Relaxed structures from a DFT study of BCl3 adsorbed on fluorinated monoclinic ZrO2(-111), with 18.0 F per nm²

They can include metastable forms and reference structures, such as a clean host or a free molecule. Learned potentials proposed many of the starting structures, and made any amorphous part.

A slab (BCl3F48O48Zr36), relaxed in r2SCAN+rVV10 with the first 48 atoms held:
136
Lattice="11.9703 0 0 -4.9808 11.1149 0 0 0 32" pbc="T T F"
F 9.416 1.998 5.005
F 3.769 5.708 5.004
F -1.879 9.416 5
F 6.556 1.361 5.582
F 0.907 5.067 5.582
F 7.224 8.771 5.582
F 2.499 2.95 5.812
F 8.819 6.657 5.812
F 3.168 10.36 5.813
F -0.054 2.424 5.918
F 6.268 6.127 5.92
F 0.618 9.832 5.919
F 1.662 0.015 6.116
F 7.983 3.722 6.116
F 2.332 7.427 6.116
F 10.669 0.321 6.457
F 5.018 4.027 6.457
F -0.633 7.733 6.457
Zr 9.733 2.516 6.792
Zr 4.082 6.221 6.792
Zr -1.568 9.925 6.79
O 4.276 0.652 6.855
O -1.375 4.358 6.854
O 4.945 8.062 6.856
Zr 6.382 0.217 7.083
Zr 0.731 3.923 7.081
Zr 7.05 7.628 7.082
Zr 3.832 2.529 7.253
Zr -1.818 6.235 7.253
Zr 4.502 9.94 7.253
F 8.421 0.907 7.529
F 2.77 4.612 7.528
F -2.88 8.319 7.529
Zr 0.495 0.382 7.725
Zr 6.815 4.087 7.724
Zr 1.165 7.793 7.724
F 1.828 2.098 7.913
F 8.149 5.802 7.914
F 2.499 9.507 7.915
O 5.924 2.207 7.965
O 0.273 5.912 7.965
O 6.593 9.617 7.966
O -0.662 2.122 8.224
O 5.658 5.827 8.225
O 0.008 9.533 8.225
O 8.57 3.279 8.473
O 2.92 6.984 8.473
O -2.73 10.69 8.473
O 3.851 2.963 9.198
O -1.798 6.671 9.198
O 4.522 10.373 9.202
O 6.659 0.244 9.519
O 1.004 3.946 9.512
O 7.325 7.653 9.513
O 0.223 0.289 9.841
O 6.544 3.991 9.84
O 0.893 7.699 9.839
Zr 5.554 2.021 10.127
Zr -0.093 5.725 10.125
Zr 6.228 9.429 10.129
O 4.252 0.462 10.31
Zr -0.285 2.362 10.338
O -1.401 4.167 10.307
Zr 6.035 6.067 10.335
O 4.922 7.871 10.313
Zr 0.387 9.772 10.339
Zr 8.609 3.542 10.541
Zr 2.955 7.245 10.544
Zr -2.694 10.951 10.545
O 9.72 1.736 10.566
O 4.069 5.441 10.56
O -1.578 9.147 10.566
Zr 2.768 3.884 10.75
Zr -2.879 7.588 10.748
Zr 8.423 0.173 10.755
O 1.778 1.909 11.034
O 8.097 5.614 11.03
O 2.45 9.313 11.034
O 7.322 1.958 11.38
O 1.668 5.663 11.367
O -3.978 9.368 11.368
O 4.476 2.941 11.68
O -1.174 6.635 11.681
O 5.147 10.339 11.695
O -0.251 2.634 12.404
O 6.058 6.314 12.404
O 0.422 10.035 12.404
O 2.665 0.087 12.659
O 8.978 3.79 12.658
O 3.332 7.487 12.659
F 0.179 0.11 12.948
O 2.398 3.696 12.903
O -3.25 7.395 12.896
O 3.07 11.093 12.9
F 6.498 3.804 12.969
F 0.846 7.506 12.969
Zr 1.509 1.822 13.145
Zr 7.827 5.528 13.141
Zr 2.181 9.224 13.148
F 5.54 1.286 13.341
F 6.227 8.67 13.346
F -0.102 4.983 13.361
Zr 4.491 3.366 13.629
Zr -1.16 7.064 13.627
Zr 5.176 10.768 13.64
Zr 7.599 1.977 13.752
Zr 1.943 5.68 13.8
Zr -3.697 9.382 13.796
O 9.7 1.537 13.966
O 4.047 5.246 14.024
O -1.588 8.948 13.995
Zr -1.418 3.382 14.104
Zr 4.906 7.087 14.103
Zr -0.739 10.796 14.103
F 3.293 1.88 14.433
F -2.357 5.572 14.43
F 3.978 9.276 14.425
F 0.328 2.155 14.757
F 6.664 5.883 14.757
F 1 9.57 14.753
F 8.406 3.421 14.976
F 2.74 7.168 14.975
F 6.594 10.313 15.025
F -2.869 10.853 14.981
F 5.828 2.949 15.064
F 0.184 6.646 15.068
F 7.37 0.808 15.242
F 1.77 4.521 15.291
F 8.137 8.204 15.281
F 4.59 0.21 15.883
F -1.081 3.897 15.887
F 5.237 7.607 15.887
Cl 9.787 0.411 17.125
Cl 2.532 9.609 17.589
B 8.149 0.104 17.697
Cl 7.245 1.387 18.425

A slab (BCl3F48O48Zr36), relaxed in r2SCAN+rVV10 with the first 48 atoms held:
136
Lattice="11.9703 0 0 -4.9808 11.1149 0 0 0 32" pbc="T T F"
F 9.416 1.998 5.005
F 3.769 5.708 5.004
F -1.879 9.416 5
F 6.556 1.361 5.582
F 0.907 5.067 5.582
F 7.224 8.771 5.582
F 2.499 2.95 5.812
F 8.819 6.657 5.812
F 3.168 10.36 5.813
F -0.054 2.424 5.918
F 6.268 6.127 5.92
F 0.618 9.832 5.919
F 1.662 0.015 6.116
F 7.983 3.722 6.116
F 2.332 7.427 6.116
F 10.669 0.321 6.457
F 5.018 4.027 6.457
F -0.633 7.733 6.457
Zr 9.733 2.516 6.792
Zr 4.082 6.221 6.792
Zr -1.568 9.925 6.79
O 4.276 0.652 6.855
O -1.375 4.358 6.854
O 4.945 8.062 6.856
Zr 6.382 0.217 7.083
Zr 0.731 3.923 7.081
Zr 7.05 7.628 7.082
Zr 3.832 2.529 7.253
Zr -1.818 6.235 7.253
Zr 4.502 9.94 7.253
F 8.421 0.907 7.529
F 2.77 4.612 7.528
F -2.88 8.319 7.529
Zr 0.495 0.382 7.725
Zr 6.815 4.087 7.724
Zr 1.165 7.793 7.724
F 1.828 2.098 7.913
F 8.149 5.802 7.914
F 2.499 9.507 7.915
O 5.924 2.207 7.965
O 0.273 5.912 7.965
O 6.593 9.617 7.966
O -0.662 2.122 8.224
O 5.658 5.827 8.225
O 0.008 9.533 8.225
O 8.57 3.279 8.473
O 2.92 6.984 8.473
O -2.73 10.69 8.473
O 3.871 2.997 9.192
O -1.803 6.681 9.209
O 4.527 10.383 9.21
O 6.681 0.238 9.515
O 0.997 3.957 9.518
O 7.328 7.653 9.555
O 0.22 0.293 9.843
O 6.56 3.995 9.792
O 0.896 7.71 9.835
Zr 5.583 2.006 10.113
O 4.251 0.449 10.201
Zr -0.126 5.75 10.159
O 4.893 7.862 10.24
Zr 6.213 9.425 10.165
Zr -0.281 2.383 10.343
O -1.423 4.18 10.35
Zr 0.379 9.785 10.297
Zr 6.035 6.055 10.384
Zr 2.961 7.258 10.519
Zr -2.696 10.95 10.511
O 9.741 1.759 10.572
Zr 8.583 3.547 10.556
O 4.076 5.426 10.631
O -1.568 9.154 10.573
Zr 2.77 3.858 10.714
Zr 8.458 0.189 10.769
Zr -2.871 7.592 10.794
O 1.796 1.902 11.01
O 2.425 9.323 11.05
O 8.129 5.624 11.063
O 7.324 1.971 11.364
O 1.661 5.686 11.378
O -3.963 9.387 11.396
O 4.413 2.715 11.682
O -1.148 6.671 11.72
O 5.126 10.299 11.732
F 6.165 4.333 12.209
O -0.032 2.907 12.374
O 6.133 6.702 12.384
O 0.422 10.175 12.389
O 2.731 0.094 12.596
O 3.28 7.479 12.639
O 8.797 3.729 12.778
O 8.033 0.016 12.899
F 0.233 0.206 12.918
O 2.554 3.746 12.885
O -3.241 7.438 12.97
Zr 1.611 1.877 13.118
Zr 7.716 5.556 13.142
Zr 2.189 9.266 13.121
F 0.817 7.584 13.239
O 9.981 1.656 13.438
Zr 4.699 3.467 13.507
F -0.04 5.22 13.51
F 6.295 8.862 13.521
Zr 2.117 5.732 13.618
F 5.796 1.452 13.655
Zr -1.245 7.117 13.746
Zr 5.208 10.845 13.733
Zr -3.644 9.502 13.772
Zr 7.96 1.949 13.85
O 4.207 5.332 13.903
O -1.541 9.092 13.972
Zr -0.696 10.889 13.97
Zr -1.238 3.491 14.091
Zr 4.938 7.226 14.124
F 3.481 1.863 14.242
F 6.736 3.677 14.305
F 3.972 9.231 14.332
F -2.435 5.489 14.382
F 0.411 2.195 14.719
F 1.1 9.906 14.748
F 6.708 6.165 14.784
F -2.832 11.056 14.9
F 2.778 7.16 14.964
F 6.628 10.576 15.115
F 8.771 0.468 15.167
F 8.995 3.036 15.25
F 1.836 4.709 15.199
F -3.709 8.431 15.34
F -0.381 6.978 15.446
F -0.755 4.074 15.816
F 5.207 7.731 15.929
F 6.782 1.719 15.953
Cl 4.702 3.424 16.282
Cl 4.529 0.357 16.565
B 5.702 1.896 16.822
Cl 6.158 2.004 18.524

A slab (BCl3F48O48Zr36), relaxed in r2SCAN+rVV10 with the first 48 atoms held:
136
Lattice="11.9703 0 0 -4.9808 11.1149 0 0 0 32" pbc="T T F"
F 9.416 1.998 5.005
F 3.769 5.708 5.004
F -1.879 9.416 5
F 6.556 1.361 5.582
F 0.907 5.067 5.582
F 7.224 8.771 5.582
F 2.499 2.95 5.812
F 8.819 6.657 5.812
F 3.168 10.36 5.813
F -0.054 2.424 5.918
F 6.268 6.127 5.92
F 0.618 9.832 5.919
F 1.662 0.015 6.116
F 7.983 3.722 6.116
F 2.332 7.427 6.116
F 10.669 0.321 6.457
F 5.018 4.027 6.457
F -0.633 7.733 6.457
Zr 9.733 2.516 6.792
Zr 4.082 6.221 6.792
Zr -1.568 9.925 6.79
O 4.276 0.652 6.855
O -1.375 4.358 6.854
O 4.945 8.062 6.856
Zr 6.382 0.217 7.083
Zr 0.731 3.923 7.081
Zr 7.05 7.628 7.082
Zr 3.832 2.529 7.253
Zr -1.818 6.235 7.253
Zr 4.502 9.94 7.253
F 8.421 0.907 7.529
F 2.77 4.612 7.528
F -2.88 8.319 7.529
Zr 0.495 0.382 7.725
Zr 6.815 4.087 7.724
Zr 1.165 7.793 7.724
F 1.828 2.098 7.913
F 8.149 5.802 7.914
F 2.499 9.507 7.915
O 5.924 2.207 7.965
O 0.273 5.912 7.965
O 6.593 9.617 7.966
O -0.662 2.122 8.224
O 5.658 5.827 8.225
O 0.008 9.533 8.225
O 8.57 3.279 8.473
O 2.92 6.984 8.473
O -2.73 10.69 8.473
O 3.851 2.963 9.198
O -1.798 6.671 9.198
O 4.522 10.373 9.202
O 6.659 0.244 9.519
O 1.004 3.946 9.512
O 7.324 7.653 9.513
O 0.223 0.289 9.84
O 6.544 3.991 9.84
O 0.893 7.699 9.839
Zr 5.555 2.021 10.127
Zr -0.093 5.725 10.125
Zr 6.228 9.429 10.129
O 4.252 0.462 10.31
Zr -0.285 2.362 10.338
O -1.401 4.167 10.308
Zr 6.035 6.067 10.335
O 4.922 7.871 10.314
Zr 0.387 9.772 10.339
Zr 8.608 3.542 10.541
Zr 2.955 7.245 10.544
Zr -2.694 10.951 10.545
O 9.72 1.736 10.566
O 4.069 5.441 10.56
O -1.578 9.147 10.566
Zr 2.768 3.884 10.75
Zr -2.879 7.588 10.748
Zr 8.423 0.173 10.755
O 1.778 1.909 11.034
O 8.097 5.614 11.03
O 2.45 9.313 11.034
O 7.322 1.958 11.38
O 1.668 5.663 11.367
O -3.978 9.368 11.367
O 4.476 2.941 11.68
O -1.174 6.636 11.681
O 5.147 10.34 11.695
O -0.251 2.633 12.404
O 6.058 6.314 12.404
O 0.421 10.034 12.404
O 2.666 0.088 12.659
O 8.979 3.791 12.658
O 3.333 7.487 12.659
F 0.179 0.109 12.95
O 2.399 3.696 12.903
O -3.251 7.395 12.896
O 3.07 11.093 12.901
F 6.498 3.804 12.969
F 0.846 7.506 12.969
Zr 1.509 1.821 13.145
Zr 7.827 5.527 13.141
Zr 2.181 9.224 13.148
F 5.54 1.286 13.341
F 6.227 8.67 13.346
F -0.101 4.982 13.361
Zr 4.491 3.366 13.629
Zr -1.159 7.065 13.627
Zr 5.176 10.769 13.639
Zr 7.599 1.976 13.753
Zr 1.943 5.68 13.8
Zr -3.698 9.381 13.797
O 9.699 1.538 13.967
O 4.047 5.246 14.024
O -1.59 8.949 13.996
Zr -1.418 3.382 14.103
Zr 4.906 7.087 14.103
Zr -0.739 10.795 14.103
F 3.293 1.88 14.433
F -2.357 5.572 14.43
F 3.979 9.276 14.425
F 0.329 2.156 14.757
F 6.664 5.883 14.757
F 1 9.57 14.754
F 8.405 3.422 14.975
F 2.739 7.168 14.975
F 6.589 10.313 15.026
F -2.872 10.855 14.98
F 5.829 2.948 15.063
F 0.184 6.646 15.068
F 7.371 0.808 15.244
F 1.77 4.521 15.291
F 8.134 8.205 15.282
F 4.588 0.208 15.883
F -1.082 3.897 15.886
F 5.236 7.606 15.887
Cl 9.788 0.433 17.135
Cl 2.561 9.592 17.578
B 8.155 0.095 17.703
Cl 7.23 1.357 18.442

A slab (BCl3F48O48Zr36), relaxed in r2SCAN+rVV10 with the first 48 atoms held:
136
Lattice="11.9703 0 0 -4.9808 11.1149 0 0 0 32" pbc="T T F"
F 9.416 1.998 5.005
F 3.769 5.708 5.004
F -1.879 9.416 5
F 6.556 1.361 5.582
F 0.907 5.067 5.582
F 7.224 8.771 5.582
F 2.499 2.95 5.812
F 8.819 6.657 5.812
F 3.168 10.36 5.813
F -0.054 2.424 5.918
F 6.268 6.127 5.92
F 0.618 9.832 5.919
F 1.662 0.015 6.116
F 7.983 3.722 6.116
F 2.332 7.427 6.116
F 10.669 0.321 6.457
F 5.018 4.027 6.457
F -0.633 7.733 6.457
Zr 9.733 2.516 6.792
Zr 4.082 6.221 6.792
Zr -1.568 9.925 6.79
O 4.276 0.652 6.855
O -1.375 4.358 6.854
O 4.945 8.062 6.856
Zr 6.382 0.217 7.083
Zr 0.731 3.923 7.081
Zr 7.05 7.628 7.082
Zr 3.832 2.529 7.253
Zr -1.818 6.235 7.253
Zr 4.502 9.94 7.253
F 8.421 0.907 7.529
F 2.77 4.612 7.528
F -2.88 8.319 7.529
Zr 0.495 0.382 7.725
Zr 6.815 4.087 7.724
Zr 1.165 7.793 7.724
F 1.828 2.098 7.913
F 8.149 5.802 7.914
F 2.499 9.507 7.915
O 5.924 2.207 7.965
O 0.273 5.912 7.965
O 6.593 9.617 7.966
O -0.662 2.122 8.224
O 5.658 5.827 8.225
O 0.008 9.533 8.225
O 8.57 3.279 8.473
O 2.92 6.984 8.473
O -2.73 10.69 8.473
O 3.852 2.966 9.197
O -1.799 6.669 9.202
O 4.521 10.374 9.199
O 6.656 0.241 9.512
O 1.004 3.949 9.512
O 7.327 7.652 9.518
O 0.224 0.287 9.84
O 6.543 3.994 9.839
O 0.893 7.698 9.84
Zr 5.558 2.019 10.125
Zr -0.093 5.725 10.128
Zr 6.226 9.43 10.128
O 4.25 0.462 10.305
Zr -0.285 2.363 10.335
O -1.398 4.167 10.313
Zr 6.037 6.067 10.34
O 4.922 7.872 10.313
Zr 0.385 9.772 10.337
Zr 8.605 3.541 10.544
Zr 2.957 7.245 10.544
Zr -2.692 10.951 10.543
O 9.72 1.737 10.561
O 4.072 5.441 10.566
O -1.581 9.145 10.565
Zr 8.42 0.18 10.749
Zr 2.771 3.882 10.747
Zr -2.88 7.585 10.756
O 1.777 1.91 11.029
O 8.1 5.61 11.037
O 2.45 9.317 11.033
O 7.319 1.958 11.367
O 1.671 5.663 11.368
O -3.98 9.367 11.377
O 4.477 2.931 11.681
O -1.174 6.637 11.695
O 5.146 10.349 11.681
O -0.259 2.611 12.404
O 6.07 6.325 12.408
O 0.418 10.04 12.401
O 2.666 0.093 12.655
O 8.986 3.784 12.657
O 3.332 7.491 12.661
O 2.401 3.69 12.896
O -3.251 7.388 12.908
O 3.068 11.106 12.902
F 0.18 0.097 12.972
F 6.497 3.801 12.97
F 0.847 7.517 12.959
Zr 1.51 1.82 13.142
Zr 2.179 9.231 13.14
Zr 7.83 5.518 13.151
F -0.092 4.971 13.349
F 6.211 8.692 13.349
F 5.55 1.276 13.358
Zr 4.492 3.359 13.626
Zr -1.15 7.066 13.639
Zr 5.16 10.776 13.628
Zr 7.593 1.973 13.803
Zr 1.956 5.677 13.79
Zr -3.706 9.381 13.777
O 9.697 1.541 14.022
O 4.062 5.242 14.001
O -1.602 8.95 13.972
Zr -1.413 3.382 14.097
Zr 4.909 7.089 14.107
Zr -0.748 10.793 14.102
F 3.295 1.872 14.433
F -2.341 5.57 14.428
F 3.962 9.287 14.43
F 1.002 9.578 14.749
F 0.346 2.179 14.757
F 6.662 5.878 14.763
F 8.388 3.465 14.97
F 0.261 6.612 15.037
F 2.772 7.148 14.981
F -2.896 10.846 14.973
F 5.836 2.935 15.066
F 6.496 10.359 15.067
F 7.425 0.813 15.294
F 1.808 4.508 15.282
F 8.054 8.232 15.27
F 4.568 0.195 15.886
F -1.087 3.895 15.885
F 5.242 7.615 15.888
Cl -1.642 7.777 17.139
B -0.043 7.353 17.747
Cl 1.188 8.572 17.811
Cl 0.26 5.742 18.295

A slab (F48O48Zr36), relaxed in r2SCAN+rVV10 with the first 48 atoms held:
132
Lattice="11.9703 0 0 -4.9808 11.1149 0 0 0 28" pbc="T T F"
F 9.416 1.998 5.005
F 3.769 5.708 5.004
F -1.879 9.416 5
F 6.556 1.361 5.582
F 0.907 5.067 5.582
F 7.224 8.771 5.582
F 2.499 2.95 5.812
F 8.819 6.657 5.812
F 3.168 10.36 5.813
F -0.054 2.424 5.918
F 6.268 6.127 5.92
F 0.618 9.832 5.919
F 1.662 0.015 6.116
F 7.983 3.722 6.116
F 2.332 7.427 6.116
F 10.669 0.321 6.457
F 5.018 4.027 6.457
F -0.633 7.733 6.457
Zr 9.733 2.516 6.792
Zr 4.082 6.221 6.792
Zr -1.568 9.925 6.79
O 4.276 0.652 6.855
O -1.375 4.358 6.854
O 4.945 8.062 6.856
Zr 6.382 0.217 7.083
Zr 0.731 3.923 7.081
Zr 7.05 7.628 7.082
Zr 3.832 2.529 7.253
Zr -1.818 6.235 7.253
Zr 4.502 9.94 7.253
F 8.421 0.907 7.529
F 2.77 4.612 7.528
F -2.88 8.319 7.529
Zr 0.495 0.382 7.725
Zr 6.815 4.087 7.724
Zr 1.165 7.793 7.724
F 1.828 2.098 7.913
F 8.149 5.802 7.914
F 2.499 9.507 7.915
O 5.924 2.207 7.965
O 0.273 5.912 7.965
O 6.593 9.617 7.966
O -0.662 2.122 8.224
O 5.658 5.827 8.225
O 0.008 9.533 8.225
O 8.57 3.279 8.473
O 2.92 6.984 8.473
O -2.73 10.69 8.473
O 3.859 2.968 9.195
O -1.792 6.699 9.189
O 4.506 10.386 9.235
O 6.664 0.178 9.525
O 1.035 3.953 9.51
O 7.31 7.687 9.524
O 0.225 0.294 9.838
O 6.533 4.003 9.83
O 0.913 7.711 9.841
Zr 5.593 2 10.117
Zr -0.118 5.724 10.134
O -1.392 4.154 10.219
Zr 6.201 9.459 10.17
O 4.258 0.451 10.298
Zr -0.274 2.373 10.32
Zr 6.05 6.074 10.311
O 4.908 7.884 10.334
Zr 0.402 9.764 10.322
Zr 2.959 7.244 10.537
Zr -2.69 10.951 10.51
O 9.765 1.73 10.611
Zr 8.606 3.525 10.552
O 4.072 5.435 10.575
O -1.568 9.155 10.569
Zr 2.797 3.864 10.729
Zr -2.873 7.592 10.752
Zr 8.431 0.188 10.853
O 1.799 1.91 11.023
O 8.081 5.635 10.979
O 7.351 1.944 11.22
O 2.447 9.291 11.169
O 1.656 5.653 11.38
O -3.966 9.403 11.382
O 4.514 2.859 11.706
O -1.205 6.596 11.674
O 5.116 10.349 11.786
O -0.149 2.768 12.386
O 6.068 6.321 12.378
O 0.407 10.095 12.41
O 2.681 0.119 12.639
O 9.148 3.991 12.582
O 3.306 7.353 12.668
O 2.495 3.718 12.922
O -3.273 7.413 12.901
F 0.209 0.172 13.013
F 6.564 3.816 12.966
F 0.739 7.536 12.99
Zr 1.553 1.901 13.13
Zr 7.851 5.498 13.1
O 2.989 11.046 13.146
Zr 2.164 9.132 13.261
F 6.336 8.693 13.388
F -0.077 5.129 13.513
F 5.754 1.28 13.602
Zr 4.63 3.426 13.627
Zr 2.033 5.743 13.645
Zr -1.256 7.051 13.683
O 9.759 1.597 13.816
O -1.561 9.011 13.838
Zr -3.65 9.422 13.794
Zr 5.202 10.804 13.778
Zr -0.738 10.826 13.891
Zr -1.42 3.419 14.012
Zr 5.01 7.086 14.044
O 4.078 5.29 14.081
F 4.089 9.091 14.288
F 3.467 1.829 14.406
F -2.458 5.564 14.504
Zr 7.638 1.473 14.664
F 0.436 2.229 14.749
F 6.733 5.949 14.746
F 2.34 7.465 14.833
F 0.942 9.879 14.831
F 8.365 3.3 14.992
F -2.651 10.834 15.041
F 6.69 10.336 15.099
F 5.79 3.085 15.204
F 1.75 4.806 15.276
F -0.257 6.988 15.32
F -3.673 8.254 15.298
F 8.935 0.117 15.533
F -1.188 3.78 15.859
F 5.087 7.43 15.903
F 6.667 0.909 16.178
